Relaxed structures: P41212 SiO2(101) on Pmc21 AlGaN2(100) [wurtzite (11-20)]

2 cells of SiO2(101) on 3 of AlGaN2(100), with [010] along [001]; the film is strained by +2.7% and −3.6% in the plane and −0.7% along its normal. The learned potential PET-MAD placed the film on the substrate, for up to three pairs of terminations. DFT then relaxed up to 6 Å on each side of the interface, with the rest of the substrate held and the rest of the film rigid, and the same atoms of each slab alone.

The interface (36 Al, 36 Ga, 72 N, 80 O and 40 Si atoms), relaxed in r2SCAN+rVV10:
264
Lattice="5.0877 0 0 0 16.3052 0 0 0 51.2" pbc="T T F"
N 0.616 0.947 6.761
N 3.158 4.485 6.761
N 0.616 6.382 6.761
N 3.158 9.92 6.761
N 0.616 11.817 6.761
N 3.158 15.355 6.761
Ga 2.424 0.736 6.94
Ga 4.968 4.695 6.94
Ga 2.424 6.171 6.94
Ga 4.968 10.13 6.94
Ga 2.424 11.606 6.94
Ga 4.968 15.565 6.94
Al 0.004 1.836 8.268
N 3.204 1.845 8.293
N 0.656 3.588 8.294
Al 2.545 3.597 8.267
Al 0.004 7.271 8.268
N 3.204 7.28 8.293
N 0.656 9.024 8.294
Al 2.545 9.032 8.267
Al 0.004 12.706 8.268
N 3.204 12.715 8.293
N 0.656 14.459 8.294
Al 2.545 14.467 8.267
Ga 2.541 0.906 9.894
N 0.579 0.953 9.87
N 3.122 4.481 9.869
Ga 5.083 4.528 9.894
Ga 2.541 6.341 9.894
N 0.579 6.388 9.87
N 3.122 9.916 9.869
Ga 5.083 9.963 9.894
N 0.579 11.823 9.87
Ga 2.541 11.777 9.894
N 3.122 15.351 9.869
Ga 5.083 15.398 9.894
N 3.194 1.85 11.443
Al 5.086 1.818 11.445
N 0.649 3.585 11.444
Al 2.541 3.617 11.444
N 3.194 7.285 11.443
Al 5.086 7.253 11.445
N 0.649 9.02 11.444
Al 2.541 9.052 11.444
N 3.194 12.72 11.443
Al 5.086 12.688 11.445
N 0.649 14.455 11.444
Al 2.541 14.487 11.444
N 0.58 0.944 13.013
Ga 2.542 0.915 13.013
N 3.124 4.491 13.013
Ga 5.086 4.52 13.013
N 0.58 6.379 13.013
Ga 2.542 6.35 13.013
N 3.124 9.926 13.013
Ga 5.086 9.955 13.013
N 0.58 11.814 13.013
Ga 2.542 11.785 13.013
N 3.124 15.361 13.013
Ga 5.086 15.39 13.013
Al 0 1.816 14.583
N 3.199 1.854 14.583
N 0.655 3.581 14.583
Al 2.544 3.619 14.583
Al 0 7.251 14.583
N 3.199 7.289 14.583
N 0.655 9.017 14.583
Al 2.544 9.054 14.583
Al 0 12.687 14.583
N 3.199 12.724 14.583
N 0.655 14.452 14.583
Al 2.544 14.489 14.583
N 0.58 0.944 16.154
Ga 2.542 0.915 16.154
N 3.124 4.491 16.154
Ga 5.086 4.52 16.154
N 0.58 6.379 16.154
Ga 2.542 6.35 16.154
N 3.124 9.926 16.154
Ga 5.086 9.955 16.154
N 0.58 11.814 16.154
Ga 2.542 11.785 16.154
N 3.124 15.361 16.154
Ga 5.086 15.39 16.154
Al 0 1.816 17.725
N 3.199 1.854 17.725
N 0.655 3.581 17.725
Al 2.544 3.619 17.725
Al 0 7.251 17.725
N 3.199 7.289 17.725
N 0.655 9.017 17.725
Al 2.544 9.054 17.725
Al 0 12.687 17.725
N 3.199 12.724 17.725
N 0.655 14.452 17.725
Al 2.544 14.489 17.725
N 0.608 0.925 19.318
Ga 2.573 0.917 19.313
Ga 0.032 4.52 19.291
N 3.168 4.485 19.276
Ga 2.553 6.325 19.259
N 0.606 6.377 19.266
N 3.092 9.945 19.278
Ga 5.045 9.973 19.271
N 0.548 11.834 19.339
Ga 2.514 11.801 19.293
Ga 0.007 15.381 19.333
N 3.131 15.357 19.302
N 3.228 7.297 20.749
N 0.753 3.563 20.804
Al 0.014 7.239 20.839
Al 2.481 9.019 20.81
Al 0.078 1.829 20.894
N 3.275 1.856 20.882
Al 2.634 3.624 20.865
N 0.583 9.045 20.896
N 3.135 12.717 20.855
Al 5.018 12.719 20.921
Al 2.546 14.507 20.888
N 0.638 14.479 20.992
N 0.8 6.343 22.294
Ga 2.725 6.29 22.338
Ga 4.823 10.061 22.29
N 3.324 4.448 22.402
Ga 0.178 4.516 22.402
N 2.93 9.908 22.368
N 3.148 15.498 22.399
Ga 2.631 1.027 22.487
Ga 2.409 11.795 22.477
N 0.673 1.003 22.571
N 0.448 11.802 22.57
Ga 5.08 15.473 22.577
N 3.564 7.236 23.675
N 3.062 12.945 23.761
N 0.929 3.729 23.914
Al 0.185 7.065 23.871
Al 2.461 14.602 23.866
Al 0.212 2.129 24.025
Al 2.743 8.772 23.978
N 3.422 1.905 24.145
Al 2.728 3.798 24.083
Al 4.803 12.783 24.051
N 0.6 14.491 24.258
N 1.218 8.167 24.844
O 3.814 9.908 24.765
O 2.474 15.885 25.202
Si 2.883 1.132 25.57
O 3.419 4.334 25.59
O 1.345 1.798 25.908
O 4.155 12.163 25.933
Si 0.908 14.895 26.028
Si 3.476 10.645 26.106
O 0.168 6.129 26.275
Si 1.319 7.314 26.307
O 1.876 10.671 26.41
O 1.913 13.688 26.513
O 4.436 14.59 26.5
O 2.744 6.666 26.649
Si 3.795 5.455 26.655
O 3.994 1.318 26.782
Si 3.468 13.389 26.833
Si 0.487 1.24 27.261
O 4.343 10.036 27.299
O 1.048 16.043 27.251
Si 0.858 9.893 27.445
O 1.132 8.319 27.575
O 3.744 4.836 28.189
O 3.594 12.848 28.327
O 0.932 1.974 28.646
O 1.177 10.57 28.85
Si 3.434 5.369 29.695
O 3.75 6.944 29.698
O 3.744 15.098 29.687
Si 3.411 13.52 29.776
Si 1.406 1.654 30.23
O 1.886 5.171 30.215
Si 1.406 9.806 30.23
O 1.886 13.324 30.215
O 2.947 1.186 30.318
O 2.947 9.338 30.318
O 0.403 0.464 30.654
Si 3.95 8.148 30.743
O 0.403 8.616 30.654
Si 3.95 16.301 30.743
O 4.43 4.629 30.758
O 4.43 12.782 30.758
Si 0.873 4.431 31.232
Si 0.873 12.583 31.232
O 1.207 2.858 31.277
O 1.207 11.011 31.277
O 3.613 7.602 32.229
O 3.613 15.755 32.229
O 1.065 4.996 32.732
O 1.065 13.149 32.732
Si 3.417 0.015 33.73
O 3.749 1.588 33.684
Si 3.417 8.167 33.73
O 3.749 9.741 33.684
Si 1.406 4.45 34.218
O 1.886 7.968 34.203
Si 1.406 12.603 34.218
O 1.886 16.121 34.203
O 2.947 3.982 34.305
O 2.947 12.135 34.305
O 0.403 3.26 34.642
O 0.403 11.413 34.642
Si 3.95 2.792 34.73
O 4.43 7.426 34.745
Si 3.95 10.945 34.73
O 4.43 15.578 34.745
Si 0.873 7.228 35.219
Si 0.873 15.38 35.219
O 1.207 5.655 35.264
O 1.207 13.807 35.264
O 3.613 2.246 36.217
O 3.613 10.399 36.217
O 1.065 7.793 36.72
O 1.065 15.945 36.72
Si 3.417 2.811 37.717
O 3.749 4.385 37.671
Si 3.417 10.964 37.717
O 3.749 12.537 37.671
O 1.886 2.612 38.19
Si 1.406 7.247 38.206
O 1.886 10.765 38.19
Si 1.406 15.4 38.206
O 2.947 6.779 38.293
O 2.947 14.932 38.293
O 0.403 6.057 38.63
O 0.403 14.21 38.63
O 4.43 2.07 38.733
Si 3.95 5.589 38.718
O 4.43 10.223 38.733
Si 3.95 13.741 38.718
Si 0.876 1.877 39.209
Si 0.876 10.029 39.209
O 1.204 0.297 39.277
O 1.204 8.45 39.277
O 3.583 5.043 40.174
O 3.583 13.195 40.174
O 1.05 2.427 40.73
O 1.05 10.58 40.73
Si 3.147 5.434 41.673
O 3.388 7.1 41.749
Si 3.147 13.586 41.673
O 3.388 15.252 41.749
O 1.593 5.162 41.863
O 1.593 13.315 41.863
Si 3.779 0.318 42.334
Si 1.187 2.039 42.287
Si 3.779 8.471 42.334
Si 1.187 10.192 42.287
O 0.187 0.731 42.52
O 2.698 1.422 42.548
O 0.187 8.883 42.52
O 2.698 9.575 42.548
O 4.155 4.745 42.677
O 4.155 12.897 42.677
Si 0.641 4.829 43.213
Si 0.641 12.982 43.213
O 0.934 3.17 43.346
O 0.934 11.322 43.346
O 0.9 5.801 44.372
O 0.9 13.953 44.372

The strained slab of P41212 SiO2(101) alone (80 O and 40 Si atoms), relaxed in r2SCAN+rVV10:
120
Lattice="5.0877 0 0 0 16.3052 0 0 0 33.6" pbc="T T F"
O 3.619 9.797 6.954
O 1.924 0.556 7.881
O 2.966 3.501 8.145
Si 3.228 10.718 8.117
O 3.487 12.385 8.057
O 4.288 5.891 8.49
O 0.003 14.502 8.475
Si 2.314 2.003 8.595
O 1.637 10.6 8.643
Si 0.496 6.718 8.844
Si 1.234 15.548 8.774
O 0.797 2.53 8.923
O 1.758 5.786 8.851
Si 3.104 4.865 9.017
Si 3.767 13.624 9.018
O 2.532 14.688 9.076
O 0.602 8.179 9.311
O 4.119 10.325 9.497
Si 0.559 9.908 9.564
O 3.454 1.636 9.736
O 0.578 0.114 9.999
Si 5.058 1.614 9.992
O 3.39 4.645 10.595
O 3.779 13.056 10.573
O 1.003 10.111 11.106
O 0.569 2.255 11.341
Si 3.293 5.263 12.122
O 3.652 6.835 12.053
Si 3.325 13.442 12.082
O 3.579 15.033 12.097
Si 1.286 1.563 12.619
O 1.766 5.081 12.604
Si 1.286 9.716 12.619
O 1.766 13.234 12.604
O 2.827 1.095 12.707
O 2.827 9.248 12.707
O 0.282 0.373 13.043
O 0.282 8.526 13.043
O 4.31 4.539 13.147
Si 3.829 8.058 13.132
O 4.31 12.691 13.147
Si 3.829 16.21 13.132
Si 0.753 4.34 13.621
Si 0.753 12.493 13.621
O 1.087 2.768 13.666
O 1.087 10.92 13.666
O 3.492 7.512 14.619
O 3.492 15.664 14.619
O 0.945 4.906 15.121
O 0.945 13.058 15.121
O 3.628 1.498 16.073
Si 3.296 8.077 16.119
O 3.628 9.65 16.073
Si 3.296 16.23 16.119
Si 1.286 4.36 16.607
O 1.766 7.878 16.592
Si 1.286 12.513 16.607
O 1.766 16.03 16.592
O 2.827 3.892 16.695
O 2.827 12.045 16.695
O 0.282 3.17 17.031
O 0.282 11.322 17.031
Si 3.829 2.702 17.12
O 4.31 7.335 17.135
Si 3.829 10.854 17.12
O 4.31 15.488 17.135
Si 0.753 7.137 17.609
Si 0.753 15.29 17.609
O 1.087 5.564 17.654
O 1.087 13.717 17.654
O 3.492 2.156 18.606
O 3.492 10.309 18.606
O 0.945 7.702 19.109
O 0.945 15.855 19.109
Si 3.296 2.721 20.107
O 3.628 4.294 20.061
Si 3.296 10.874 20.107
O 3.628 12.447 20.061
O 1.766 2.522 20.58
Si 1.286 7.157 20.595
O 1.766 10.675 20.58
Si 1.286 15.309 20.595
O 2.827 6.689 20.682
O 2.827 14.841 20.682
O 0.282 5.966 21.019
O 0.282 14.119 21.019
O 4.31 1.98 21.122
Si 3.829 5.498 21.108
O 4.31 10.132 21.122
Si 3.829 13.651 21.108
Si 0.756 1.786 21.598
Si 0.756 9.939 21.598
O 1.083 0.207 21.666
O 1.083 8.359 21.666
O 3.463 4.952 22.564
O 3.463 13.105 22.564
O 0.93 2.337 23.119
O 0.93 10.489 23.119
Si 3.027 5.343 24.063
O 3.267 7.009 24.139
Si 3.027 13.496 24.063
O 3.267 15.162 24.139
O 1.473 5.072 24.253
O 1.473 13.224 24.253
Si 3.659 0.228 24.723
Si 1.067 1.949 24.676
Si 3.659 8.38 24.723
Si 1.067 10.101 24.676
O 0.067 0.64 24.909
O 2.578 1.332 24.937
O 0.067 8.793 24.909
O 2.578 9.485 24.937
O 4.035 4.654 25.066
O 4.035 12.807 25.066
Si 0.521 4.739 25.602
Si 0.521 12.892 25.602
O 0.814 3.079 25.736
O 0.814 11.232 25.736
O 0.78 5.71 26.762
O 0.78 13.863 26.762

The interface (36 Al, 36 Ga, 72 N, 80 O and 40 Si atoms), relaxed in r2SCAN+rVV10:
264
Lattice="5.0877 0 0 0 16.3052 0 0 0 51.2" pbc="T T F"
N 3.234 1.844 6.614
N 0.689 3.591 6.614
N 3.234 7.279 6.614
N 0.689 9.027 6.614
N 3.234 12.714 6.614
N 0.689 14.462 6.614
Al 4.994 1.993 6.826
Al 2.449 3.441 6.829
Al 4.994 7.428 6.826
Al 2.449 8.876 6.829
Al 4.994 12.863 6.826
Al 2.449 14.311 6.829
Ga 2.554 0.9 8.13
Ga 0.01 4.534 8.131
Ga 2.554 6.335 8.13
Ga 0.01 9.969 8.131
Ga 2.554 11.77 8.13
Ga 0.01 15.404 8.131
N 0.597 0.937 8.182
N 3.14 4.497 8.184
N 0.597 6.372 8.182
N 3.14 9.932 8.184
N 0.597 11.807 8.182
N 3.14 15.367 8.184
N 3.195 1.841 9.748
N 0.65 3.593 9.748
N 3.195 7.277 9.748
N 0.65 9.028 9.748
N 3.195 12.712 9.748
N 0.65 14.463 9.748
Al 0.003 1.819 9.773
Al 2.546 3.615 9.773
Al 0.003 7.254 9.773
Al 2.546 9.05 9.773
Al 0.003 12.689 9.773
Al 2.546 14.485 9.773
N 0.588 0.94 11.325
Ga 2.547 0.913 11.322
Ga 0.003 4.521 11.322
N 3.132 4.494 11.326
Ga 2.547 6.348 11.322
N 0.588 6.375 11.325
N 3.132 9.929 11.326
Ga 0.003 9.956 11.322
N 0.588 11.81 11.325
Ga 2.547 11.783 11.322
Ga 0.003 15.392 11.322
N 3.132 15.364 11.326
Al 0 1.816 12.891
N 3.199 1.854 12.891
N 0.655 3.581 12.891
Al 2.544 3.619 12.891
Al 0 7.251 12.891
N 3.199 7.289 12.891
N 0.655 9.017 12.891
Al 2.544 9.054 12.891
Al 0 12.687 12.891
N 3.199 12.724 12.891
N 0.655 14.452 12.891
Al 2.544 14.489 12.891
N 0.58 0.944 14.461
Ga 2.542 0.915 14.461
N 3.124 4.491 14.461
Ga 5.086 4.52 14.461
N 0.58 6.379 14.461
Ga 2.542 6.35 14.461
N 3.124 9.926 14.461
Ga 5.086 9.955 14.461
N 0.58 11.814 14.461
Ga 2.542 11.785 14.461
N 3.124 15.361 14.461
Ga 5.086 15.39 14.461
Al 0 1.816 16.032
N 3.199 1.854 16.032
N 0.655 3.581 16.032
Al 2.544 3.619 16.032
Al 0 7.251 16.032
N 3.199 7.289 16.032
N 0.655 9.017 16.032
Al 2.544 9.054 16.032
Al 0 12.687 16.032
N 3.199 12.724 16.032
N 0.655 14.452 16.032
Al 2.544 14.489 16.032
N 0.58 0.944 17.603
Ga 2.542 0.915 17.603
N 3.124 4.491 17.603
Ga 5.086 4.52 17.603
N 0.58 6.379 17.603
Ga 2.542 6.35 17.603
N 3.124 9.926 17.603
Ga 5.086 9.955 17.603
N 0.58 11.814 17.603
Ga 2.542 11.785 17.603
N 3.124 15.361 17.603
Ga 5.086 15.39 17.603
N 0.66 3.559 19.149
Al 0.021 1.8 19.204
N 3.214 1.837 19.177
Al 2.546 3.614 19.154
N 3.186 7.313 19.155
Al 5.073 7.271 19.154
N 0.636 9.047 19.198
Al 2.532 9.071 19.202
N 3.197 12.708 19.164
Al 5.085 12.689 19.175
N 0.66 14.46 19.196
Al 2.553 14.472 19.16
Ga 2.592 0.873 20.716
N 3.134 4.515 20.666
Ga 5.084 4.533 20.694
N 0.567 6.389 20.679
Ga 2.521 6.365 20.711
N 0.574 11.84 20.741
Ga 2.524 11.786 20.737
N 3.161 15.327 20.711
N 0.628 0.908 20.836
N 3.087 9.929 20.826
Ga 5.054 9.987 20.766
Ga 0.028 15.353 20.806
N 0.693 3.559 22.221
N 3.278 1.9 22.269
Al 2.555 3.659 22.26
Al 5.052 7.24 22.285
N 3.178 7.339 22.286
N 3.232 12.678 22.286
Al 2.63 14.452 22.318
Al 0.057 1.876 22.372
N 0.571 9.022 22.364
Al 2.453 9.031 22.405
Al 0.029 12.658 22.385
N 0.738 14.447 22.451
Ga 2.623 0.81 23.611
Ga 2.42 6.163 23.628
N 3.149 4.521 23.7
Ga 5.009 4.601 23.675
N 0.629 6.338 23.673
N 3.32 15.477 23.652
Ga 4.941 10.006 23.837
N 0.669 11.651 23.787
Ga 2.508 11.795 23.852
Ga 0.041 15.476 23.947
N 2.993 9.825 24.172
N 0.88 0.994 24.303
O 3.586 12.722 24.996
O 0.125 3.684 25.267
Si 2.341 9.444 25.814
O 0.863 8.646 25.946
O 4.626 14.947 25.942
O 4.47 6.299 25.995
Si 1.298 1.332 26.064
Si 4.452 13.292 26.177
Si 5.078 4.826 26.367
O 2.462 0.166 26.486
O 0.909 12.943 26.474
O 3.427 8.555 26.553
O 2.061 2.606 26.727
Si 4.764 7.696 26.723
O 2.189 10.761 26.741
O 4.991 1.047 26.842
O 1.535 5.201 26.774
Si 3.978 16.099 26.963
Si 2.437 4.029 27.439
Si 2.068 12.252 27.359
O 4.03 4.271 27.499
O 3.518 12.976 27.458
O 4.803 7.301 28.307
O 4.178 15.38 28.404
O 1.901 4.178 28.947
O 1.632 12.373 28.895
O 4.258 1.018 29.91
Si 4.595 7.6 29.901
O 4.19 9.152 29.902
Si 4.551 15.753 29.942
Si 1.49 3.857 30.438
O 1.01 7.375 30.423
Si 1.49 12.009 30.438
O 1.01 15.527 30.423
O 5.036 3.389 30.525
O 5.036 11.542 30.525
O 2.493 2.667 30.862
O 2.493 10.819 30.862
Si 4.034 2.199 30.95
O 3.554 6.832 30.965
Si 4.034 10.351 30.95
O 3.554 14.985 30.965
Si 2.023 6.634 31.439
Si 2.023 14.787 31.439
O 1.689 5.061 31.484
O 1.689 13.214 31.484
O 4.371 1.653 32.437
O 4.371 9.805 32.437
O 1.831 7.199 32.94
O 1.831 15.352 32.94
Si 4.567 2.218 33.937
O 4.235 3.791 33.891
Si 4.567 10.37 33.937
O 4.235 11.944 33.891
O 1.01 2.019 34.41
Si 1.49 6.654 34.426
O 1.01 10.171 34.41
Si 1.49 14.806 34.426
O 5.036 6.186 34.513
O 5.036 14.338 34.513
O 2.493 5.463 34.849
O 2.493 13.616 34.849
Si 4.034 4.995 34.938
Si 4.034 13.148 34.938
O 3.554 1.476 34.953
O 3.554 9.629 34.953
Si 2.023 1.278 35.427
Si 2.023 9.431 35.427
O 1.689 7.858 35.472
O 1.689 16.01 35.472
O 4.371 4.449 36.425
O 4.371 12.602 36.425
O 1.831 1.843 36.928
O 1.831 9.996 36.928
Si 4.567 5.015 37.925
O 4.235 6.588 37.879
Si 4.567 13.167 37.925
O 4.235 14.74 37.879
Si 1.49 1.298 38.413
O 1.01 4.815 38.398
Si 1.49 9.45 38.413
O 1.01 12.968 38.398
O 5.036 0.83 38.501
O 5.036 8.982 38.501
O 2.493 0.107 38.837
O 2.493 8.26 38.837
O 3.554 4.273 38.941
Si 4.034 7.792 38.926
O 3.554 12.426 38.941
Si 4.034 15.944 38.926
Si 2.02 4.08 39.416
Si 2.02 12.232 39.416
O 1.692 2.5 39.484
O 1.692 10.653 39.484
O 4.4 7.246 40.382
O 4.4 15.398 40.382
O 1.846 4.63 40.938
O 1.846 12.783 40.938
Si 4.836 7.637 41.881
Si 4.836 15.79 41.881
O 4.596 1.15 41.957
O 4.596 9.303 41.957
O 1.303 7.365 42.071
O 1.303 15.518 42.071
Si 4.205 2.521 42.542
Si 1.709 4.242 42.494
Si 4.205 10.674 42.542
Si 1.709 12.395 42.494
O 2.709 2.934 42.728
O 2.709 11.086 42.728
O 0.198 3.626 42.755
O 0.198 11.778 42.755
O 3.829 6.948 42.885
O 3.829 15.1 42.885
Si 2.255 7.032 43.421
Si 2.255 15.185 43.421
O 1.962 5.373 43.554
O 1.962 13.526 43.554
O 1.996 8.004 44.58
O 1.996 16.157 44.58
